Relaxed structures: Fd-3m LaMg2(100) on Fm-3m TaN(100)

1 cell of LaMg2(100) on 4 of TaN(100), with [01-1] along [011]; the film is strained by +0.2% and +0.2% in the plane and +0.0% along its normal. The learned potential PET-MAD placed the film on the substrate, for up to three pairs of terminations. DFT then relaxed up to 6 Å on each side of the interface, with the rest of the substrate held and the rest of the film rigid, and the same atoms of each slab alone.

The interface (6 La, 12 Mg, 24 N and 24 Ta atoms), relaxed in r2SCAN+rVV10:
66
Lattice="6.2063 0 0 0 6.2063 0 0 0 38.4" pbc="T T F"
N 2.826 3.003 6.853
N 5.929 3.003 6.853
N 2.826 6.106 6.853
N 5.929 6.106 6.853
Ta 1.272 1.448 7.214
Ta 4.376 1.448 7.214
Ta 1.272 4.551 7.214
Ta 4.376 4.551 7.214
Ta 2.865 3.025 9.139
Ta 5.969 3.025 9.139
Ta 2.865 6.128 9.139
Ta 5.969 6.128 9.139
N 1.314 1.476 9.39
N 4.418 1.476 9.39
N 1.314 4.58 9.39
N 4.418 4.58 9.39
N 2.802 3.01 11.394
N 5.905 3.01 11.394
N 2.802 6.114 11.394
N 5.905 6.114 11.394
Ta 1.259 1.462 11.605
Ta 4.362 1.462 11.605
Ta 1.259 4.565 11.605
Ta 4.362 4.565 11.605
Ta 2.992 3.036 13.616
Ta 5.771 3.032 13.612
Ta 2.684 6.103 13.621
Ta 6.109 6.107 13.607
N 4.384 1.307 13.768
N 1.291 1.625 13.766
N 1.293 4.41 13.835
N 4.382 4.728 13.839
N 5.835 3.12 15.801
N 6.039 6.021 15.801
N 2.765 0.003 15.879
Ta 1.166 1.527 15.947
N 2.902 2.93 15.877
Ta 4.499 1.406 15.95
Ta 1.336 4.48 16.052
Ta 4.329 4.658 16.054
Ta 6.031 3.018 17.974
Ta 5.842 6.12 17.976
N 1.345 1.428 18.075
N 4.325 1.503 18.081
Ta 2.832 3.185 18.09
Ta 2.846 5.953 18.093
N 4.48 4.523 18.391
N 1.194 4.615 18.382
Mg 1.229 1.441 20.201
Mg 4.454 1.496 20.206
La 5.953 4.571 20.835
Mg 2.84 3.031 22.163
Mg 2.848 6.116 22.163
La 5.949 1.473 23.354
Mg 1.293 4.577 24.323
Mg 4.403 4.575 24.321
La 2.849 1.474 25.461
Mg 5.952 3.026 26.556
Mg 5.952 6.128 26.554
La 2.85 4.576 27.611
Mg 1.298 1.475 28.695
Mg 4.397 1.476 28.701
La 5.949 4.579 29.852
Mg 2.842 3.042 30.895
Mg 2.843 6.113 30.89
La 5.949 1.473 31.66

The strained slab of Fd-3m LaMg2(100) alone (6 La and 12 Mg atoms), relaxed in r2SCAN+rVV10:
18
Lattice="6.2063 0 0 0 6.2063 0 0 0 25.6" pbc="T T F"
Mg 1.302 1.496 6.988
Mg 4.432 1.498 6.988
La 5.974 4.601 8.02
Mg 2.868 3.066 9.064
Mg 2.869 6.137 9.065
La 5.973 1.5 10.117
Mg 1.308 4.602 11.228
Mg 4.428 4.601 11.23
La 2.87 1.499 12.34
Mg 5.972 3.051 13.435
Mg 5.972 6.153 13.433
La 2.87 4.601 14.49
Mg 1.318 1.5 15.574
Mg 4.417 1.501 15.58
La 5.97 4.604 16.731
Mg 2.862 3.067 17.773
Mg 2.863 6.138 17.769
La 5.969 1.498 18.539

The interface (6 La, 12 Mg, 24 N and 24 Ta atoms), relaxed in r2SCAN+rVV10:
66
Lattice="6.2063 0 0 0 6.2063 0 0 0 38.4" pbc="T T F"
N 2.826 3.003 6.856
N 5.929 3.003 6.856
N 2.826 6.106 6.856
N 5.929 6.106 6.856
Ta 1.272 1.448 7.217
Ta 4.376 1.448 7.217
Ta 1.272 4.551 7.217
Ta 4.376 4.551 7.217
Ta 2.865 3.025 9.143
Ta 5.969 3.025 9.143
Ta 2.865 6.128 9.143
Ta 5.969 6.128 9.143
N 1.314 1.476 9.394
N 4.418 1.476 9.394
N 1.314 4.58 9.394
N 4.418 4.58 9.394
N 2.802 3.01 11.397
N 5.905 3.01 11.397
N 2.802 6.114 11.397
N 5.905 6.114 11.397
Ta 1.259 1.462 11.608
Ta 4.362 1.462 11.608
Ta 1.259 4.565 11.608
Ta 4.362 4.565 11.608
Ta 6.065 2.924 13.611
Ta 2.787 3.113 13.618
Ta 2.989 6.035 13.606
Ta 5.861 6.202 13.603
N 1.415 1.362 13.781
N 1.234 4.673 13.791
N 4.338 1.561 13.868
N 4.516 4.469 13.859
N 6.04 2.974 15.858
N 2.79 3.089 15.887
N 2.911 6.047 15.877
N 5.898 6.184 15.853
Ta 1.33 1.375 15.973
Ta 1.237 4.65 15.986
Ta 4.359 1.523 16.083
Ta 4.496 4.543 16.09
Ta 2.963 0.036 18.091
N 1.288 1.493 18.114
Ta 2.958 2.917 18.101
Ta 5.855 2.967 18.078
N 1.315 4.584 18.061
Ta 5.854 6.193 18.072
N 4.361 4.58 18.358
N 4.446 1.478 18.532
La 1.329 4.584 20.503
Mg 5.862 1.49 20.919
Mg 2.816 1.484 20.969
La 4.365 4.588 21.029
Mg 1.161 0 23.341
Mg 1.159 2.976 23.345
La 4.259 1.49 24.186
Mg 2.723 4.592 25.404
Mg 5.826 4.592 25.407
La 1.172 1.49 26.503
Mg 4.278 3.04 27.558
Mg 4.276 6.143 27.56
La 1.169 4.592 28.746
Mg 2.745 1.49 29.726
Mg 5.804 1.488 29.724
La 4.279 4.59 30.74
Mg 1.172 3.056 31.771
Mg 1.174 6.13 31.767

The strained slab of Fd-3m LaMg2(100) alone (6 La and 12 Mg atoms), relaxed in r2SCAN+rVV10:
18
Lattice="6.2063 0 0 0 6.2063 0 0 0 25.6" pbc="T T F"
La 1.242 4.58 7.016
Mg 2.846 1.477 7.783
Mg 5.875 1.477 7.789
La 4.365 4.58 8.839
Mg 1.263 3.04 9.987
Mg 1.264 6.123 9.987
La 4.368 1.48 11.068
Mg 2.812 4.582 12.171
Mg 5.915 4.582 12.174
La 1.261 1.48 13.271
Mg 4.367 3.03 14.326
Mg 4.365 6.133 14.328
La 1.258 4.582 15.514
Mg 2.834 1.48 16.494
Mg 5.894 1.478 16.492
La 4.369 4.58 17.508
Mg 1.262 3.046 18.539
Mg 1.263 6.12 18.534

The interface (6 La, 12 Mg, 24 N and 24 Ta atoms), relaxed in r2SCAN+rVV10:
66
Lattice="6.2063 0 0 0 6.2063 0 0 0 40.32" pbc="T T F"
N 2.826 3.003 7.418
N 5.929 3.003 7.418
N 2.826 6.106 7.418
N 5.929 6.106 7.418
Ta 1.272 1.448 7.779
Ta 4.376 1.448 7.779
Ta 1.272 4.551 7.779
Ta 4.376 4.551 7.779
Ta 2.865 3.025 9.704
Ta 5.969 3.025 9.704
Ta 2.865 6.128 9.704
Ta 5.969 6.128 9.704
N 1.314 1.476 9.956
N 4.418 1.476 9.956
N 1.314 4.58 9.956
N 4.418 4.58 9.956
N 2.802 3.01 11.959
N 5.905 3.01 11.959
N 2.802 6.114 11.959
N 5.905 6.114 11.959
Ta 1.259 1.462 12.17
Ta 4.362 1.462 12.17
Ta 1.259 4.565 12.17
Ta 4.362 4.565 12.17
Ta 5.946 0.094 14.178
Ta 5.928 2.858 14.183
Ta 2.861 3.169 14.189
Ta 2.849 5.966 14.19
N 1.117 4.574 14.286
N 4.572 4.582 14.336
N 1.448 1.476 14.355
N 4.242 1.456 14.395
N 2.979 3.025 16.414
N 5.824 3.052 16.416
Ta 1.324 4.438 16.42
N 2.718 6.112 16.436
N 6.05 6.092 16.433
Ta 4.37 4.688 16.497
Ta 4.377 1.37 16.605
Ta 1.293 1.551 16.557
N 1.273 4.613 18.49
Ta 2.958 0.026 18.63
Ta 5.812 0.047 18.633
Ta 2.715 2.896 18.565
Ta 6.055 2.873 18.567
N 4.394 4.516 18.617
N 1.293 1.321 18.835
N 4.375 1.626 18.949
Mg 1.277 4.675 20.58
La 4.38 3.837 21.146
Mg 2.803 0.593 22.111
Mg 5.955 0.601 22.098
La 1.277 3.612 23.599
Mg 4.38 2.077 24.404
Mg 4.379 5.224 24.438
La 1.273 0.555 25.411
Mg 2.83 3.641 26.675
Mg 5.933 3.641 26.672
La 4.38 0.547 27.715
Mg 1.28 2.078 28.83
Mg 1.278 5.191 28.821
La 4.378 3.663 29.951
Mg 2.831 0.516 31.021
Mg 5.926 0.519 31.021
La 1.284 3.614 31.931
Mg 4.386 4.867 32.935

The strained slab of Fd-3m LaMg2(100) alone (6 La and 12 Mg atoms), relaxed in r2SCAN+rVV10:
18
Lattice="6.2063 0 0 0 6.2063 0 0 0 25.6" pbc="T T F"
Mg 1.312 5.117 6.45
La 4.415 3.854 7.489
Mg 2.858 0.762 8.405
Mg 5.969 0.762 8.405
La 1.311 3.876 9.491
Mg 4.413 2.328 10.604
Mg 4.414 5.414 10.611
La 1.312 0.794 11.734
Mg 2.864 3.876 12.809
Mg 5.967 3.876 12.806
La 4.414 0.782 13.849
Mg 1.315 2.313 14.964
Mg 1.312 5.426 14.955
La 4.412 3.898 16.085
Mg 2.866 0.751 17.155
Mg 5.96 0.754 17.155
La 1.319 3.849 18.065
Mg 4.421 5.102 19.069
